Relaxed point defects in HfNaCuHgO4 (Pbcm)

Each is one defect in a periodic cell, named by the atoms that it adds and removes. Nearby atoms may have rearranged, and its site needn't be the most stable one. Unless it was free, the lattice is the bulk crystal's, which may come from another functional.

Ni in place of one Cu atom (Cu39Hf40Hg40Na40NiO160, atomic moments summing to 1 μB), loosely relaxed in r2SCAN:
320
Lattice="-6.9689 11.3291 -11.9973 -6.9689 11.3291 11.9973 6.9689 16.9936 0" pbc="T T T"
O -4.584 17.591 -10.973
O -2.388 20.418 -10.971
O -6.384 14.477 -10.829
O -0.6 28.638 -10.849
Hg -4.651 11.892 -8.998
Ni -6.333 14.51 -8.999
Hg -4.646 17.53 -8.999
Hg -2.33 20.357 -8.998
Cu -0.609 23.005 -8.997
Hg -4.643 23.187 -8.998
Cu 0.604 25.831 -8.998
Hg -2.332 26.013 -8.998
Cu -0.611 28.663 -8.998
O -6.383 14.476 -7.168
O -7.571 17.319 -7.145
O -0.593 17.315 -7.15
O -6.374 20.15 -7.15
O 0.598 20.144 -7.15
O -0.595 22.976 -7.149
O 0.593 25.806 -7.149
O -0.6 28.638 -7.148
O -4.58 11.924 -7.02
O -2.386 14.759 -7.024
O -4.584 17.589 -7.024
O -2.388 20.418 -7.024
O -4.582 23.251 -7.024
O 2.39 23.25 -7.024
O -2.391 26.075 -7.023
O -2.393 31.746 -7.023
Na -4.303 9.912 -6.004
Hf -6.137 12.736 -5.999
Na -2.668 12.752 -5.994
Hf -7.812 15.584 -5.999
Na -4.297 15.588 -5.988
Hf -0.828 15.578 -6
Na -9.637 18.417 -5.994
Hf -6.14 18.411 -6.001
Na -2.663 18.408 -6.004
Hf 0.836 18.408 -5.998
Hf -7.803 21.244 -6
Na -4.305 21.243 -5.997
Hf -0.83 21.239 -5.999
Na 2.664 21.238 -6.002
Hf -6.138 24.074 -5.998
Na -2.662 24.066 -6.002
Hf 0.833 24.072 -5.997
Na -4.306 26.901 -5.999
Hf -0.836 26.9 -6.001
Na -2.663 29.734 -6.005
O -4.581 7.905 -4.974
O -2.387 10.738 -4.974
O -4.591 13.58 -4.976
O -9.363 16.403 -4.973
O -2.381 16.404 -4.972
O -4.581 19.232 -4.975
O 2.392 19.232 -4.973
O -9.358 22.067 -4.972
O -2.387 22.061 -4.973
O -4.579 24.893 -4.973
O -2.389 27.725 -4.973
O -4.582 30.56 -4.974
O -7.566 13.843 -4.854
O -6.371 11.005 -4.849
O -0.593 13.841 -4.848
O -6.375 16.671 -4.85
O 0.602 16.671 -4.848
O -7.566 19.509 -4.847
O -0.594 19.503 -4.847
O -6.372 22.337 -4.848
O 0.598 22.333 -4.847
O -7.565 25.171 -4.847
O -0.597 25.165 -4.846
O -6.374 27.999 -4.848
Hg -2.332 5.133 -3.001
Hg -4.643 7.967 -3
Cu -0.609 8.152 -3
Hg -2.327 10.799 -3
Cu -6.36 10.977 -3
Cu 0.611 10.978 -2.999
Hg -4.65 13.646 -3.002
Hg 2.331 13.624 -2.999
Cu -7.579 13.815 -3.004
Cu -0.606 13.814 -3
Hg -9.3 16.461 -2.998
Hg -2.324 16.465 -2.999
Cu -6.359 16.641 -3.002
Cu 0.612 16.642 -2.999
Hg -11.613 19.294 -2.998
Hg -4.639 19.295 -3.001
Hg 2.327 19.292 -2.999
Cu -7.577 19.48 -2.999
Cu -0.61 19.474 -2.999
Hg -9.295 22.128 -2.999
Hg -2.329 22.121 -2.999
Cu -6.357 22.307 -3
Cu 0.609 22.306 -2.999
Hg -4.637 24.954 -2.999
Cu -7.575 25.144 -2.999
Cu -0.612 25.136 -2.998
Hg -2.332 27.783 -2.999
Cu -6.357 27.972 -3
Hg -4.641 30.622 -3
Cu -7.579 30.804 -2.999
Cu -6.361 33.634 -3
O 0.593 5.343 -1.15
O -0.6 8.179 -1.152
O -6.374 11.008 -1.152
O 0.595 11.007 -1.151
O -7.566 13.841 -1.154
O -0.597 13.841 -1.151
O -6.373 16.673 -1.153
O 0.594 16.67 -1.151
O -7.566 19.506 -1.151
O -0.599 19.503 -1.151
O -6.371 22.336 -1.152
O 0.594 22.336 -1.15
O -7.562 25.171 -1.151
O -6.367 28.001 -1.151
O -7.563 30.832 -1.151
O -6.372 33.663 -1.151
O -0.597 2.514 -1.146
O -0.599 25.168 -1.15
O -2.395 5.074 -1.027
O -4.587 7.908 -1.026
O -2.39 10.738 -1.027
O -4.586 13.574 -1.028
O 2.388 13.563 -1.025
O -9.358 16.399 -1.025
O -2.39 16.4 -1.025
O 4.578 16.393 -1.026
O -11.552 19.234 -1.024
O -4.582 19.234 -1.027
O 2.385 19.232 -1.025
O -9.355 22.067 -1.025
O -2.389 22.06 -1.026
O -11.561 24.911 -1.024
O -4.577 24.893 -1.025
O -9.35 27.735 -1.027
O -2.39 27.725 -1.025
O -4.579 30.562 -1.026
Hf -0.844 4.254 -0.001
Na -2.669 7.087 -0.006
Hf 0.827 7.082 0.001
Na -4.309 9.918 -0.003
Hf -0.835 9.914 0.001
Na 2.663 9.912 0.001
Hf -6.139 12.746 -0.002
Hf 0.83 12.744 0
Na 4.306 12.737 0.001
Na -2.668 12.751 -0.007
Hf -7.801 15.578 0
Na -4.309 15.583 -0.002
Hf -0.834 15.577 0.001
Na 2.662 15.569 0.004
Hf 6.133 15.572 0.002
Na -9.633 18.412 -0.004
Hf -6.138 18.412 -0.001
Na -2.666 18.41 -0.002
Hf 0.83 18.407 0
Na 4.302 18.405 0.002
Na -11.271 21.242 0.007
Hf -7.801 21.243 0.001
Na -4.306 21.242 0
Hf -0.833 21.239 0.001
Na 2.66 21.239 0.006
Hf -13.107 24.065 -0.001
Na -9.637 24.083 -0.007
Hf -6.135 24.073 -0.001
Na -2.66 24.068 0.002
Hf 0.83 24.073 0
Na -11.267 26.919 -0.009
Hf -7.797 26.908 0.001
Na -4.303 26.899 0.004
Hf -0.832 26.905 0.001
Na -9.634 29.741 0
Hf -6.134 29.738 -0.001
Na -2.663 29.735 -0.001
Hf -7.8 32.568 0
Na -4.304 32.568 0.005
Hf -6.137 35.4 0
O -2.392 9.093 1.025
O -4.582 11.928 1.025
O 2.386 11.92 1.025
O 4.579 14.745 1.026
O -2.392 14.755 1.025
O -4.581 17.59 1.025
O 2.384 17.582 1.025
O -9.354 20.417 1.025
O -2.39 20.417 1.026
O 4.576 20.416 1.024
O -11.548 23.255 1.021
O -4.579 23.25 1.025
O 2.387 23.254 1.025
O -9.355 26.089 1.024
O -2.386 26.078 1.026
O -4.579 28.914 1.025
O -2.385 31.744 1.025
O -4.58 34.58 1.026
O -0.602 5.99 1.146
O 0.595 8.821 1.15
O -0.599 11.652 1.151
O -6.373 14.483 1.15
O 0.594 14.481 1.151
O -7.565 17.315 1.151
O -0.6 17.315 1.151
O -6.371 20.147 1.151
O 0.594 20.144 1.151
O -7.562 22.98 1.151
O -0.598 22.977 1.152
O -6.368 25.811 1.151
O 0.595 25.811 1.151
O -7.562 28.645 1.151
O -0.597 28.644 1.151
O -6.37 31.474 1.151
O -7.565 34.305 1.152
O -6.376 37.135 1.151
Cu -0.609 6.001 2.999
Cu 0.61 8.853 2.999
Hg -2.331 9.034 3
Cu -0.612 11.682 3
Hg -4.641 11.867 3
Cu -6.36 14.512 2.999
Cu 0.605 14.507 2.999
Hg -2.332 14.694 2.999
Cu -7.577 17.343 2.999
Cu -0.614 17.344 3
Hg -4.64 17.529 2.999
Hg 2.325 17.523 2.999
Cu -6.357 20.176 2.999
Cu 0.605 20.171 3
Hg -9.298 20.361 2.999
Hg -2.333 20.355 3
Hg 4.637 20.366 2.999
Cu -7.575 23.007 2.999
Cu -0.612 23.007 3
Hg -4.639 23.188 2.999
Hg 2.328 23.193 3
Cu -6.356 25.838 2.999
Cu 0.608 25.84 3
Hg -9.296 26.027 2.999
Hg -2.33 26.017 3
Cu -7.575 28.676 2.999
Cu -0.61 28.673 2.999
Hg -4.639 28.853 2.999
Cu -6.359 31.501 2.999
Hg -2.327 31.685 2.999
Hg -4.639 34.518 3
O -0.599 11.653 4.848
O -6.374 14.482 4.847
O 0.594 14.481 4.847
O -7.566 17.316 4.847
O -0.6 17.315 4.848
O -6.372 20.148 4.847
O 0.593 20.143 4.848
O -7.563 22.981 4.848
O -0.599 22.977 4.848
O -6.369 25.811 4.847
O 0.594 25.81 4.848
O -0.597 28.644 4.848
O -2.392 9.095 4.974
O -4.583 11.925 4.974
O -2.392 14.756 4.973
O -4.582 17.589 4.973
O 2.384 17.583 4.973
O -9.355 20.418 4.973
O -2.392 20.417 4.974
O -4.58 23.25 4.973
O 2.386 23.252 4.974
O -2.388 26.079 4.973
O -4.579 28.914 4.973
O -2.387 31.746 4.972
Na -4.311 9.916 6.004
Hf -6.139 12.746 6.001
Na -2.668 12.75 6.002
Hf -7.801 15.578 5.998
Na -4.31 15.583 6.002
Hf -0.834 15.577 5.998
Na -9.632 18.412 6
Hf -6.138 18.412 5.999
Na -2.667 18.408 5.998
Hf 0.83 18.407 5.999
Hf -7.801 21.244 5.997
Na -4.307 21.244 6.003
Hf -0.834 21.239 5.998
Na 2.66 21.238 5.994
Hf -6.135 24.074 5.999
Na -2.661 24.068 5.995
Hf 0.83 24.073 5.999
Na -4.303 26.902 5.997
Hf -0.833 26.905 5.998
Na -2.66 29.736 5.995
O -4.586 7.906 7.026
O -4.584 13.574 7.025
O -9.358 16.4 7.023
O -2.39 16.4 7.023
O -4.581 19.234 7.024
O -2.389 22.062 7.024
O -4.577 24.894 7.024
O -2.389 27.727 7.023
O -6.375 11.008 7.15
O -6.374 16.674 7.15
O -7.565 19.508 7.149
O -6.371 22.337 7.15
O 0.594 22.334 7.149
O -0.599 25.168 7.149
O -7.566 13.843 7.152
O -0.598 19.503 7.15
Cu -6.361 10.977 8.998
Hg -4.65 13.648 8.999
Cu -7.579 13.816 9.002
Hg -2.324 16.466 8.997
Cu -6.359 16.642 8.999
Hg -4.64 19.296 8.998
Hg -2.33 22.122 8.998
Cu -0.613 25.135 8.998
Hg -2.334 27.782 8.997
O -6.372 11.006 10.847
O -0.598 25.164 10.846
O -4.583 19.234 10.971
O -2.388 22.059 10.972
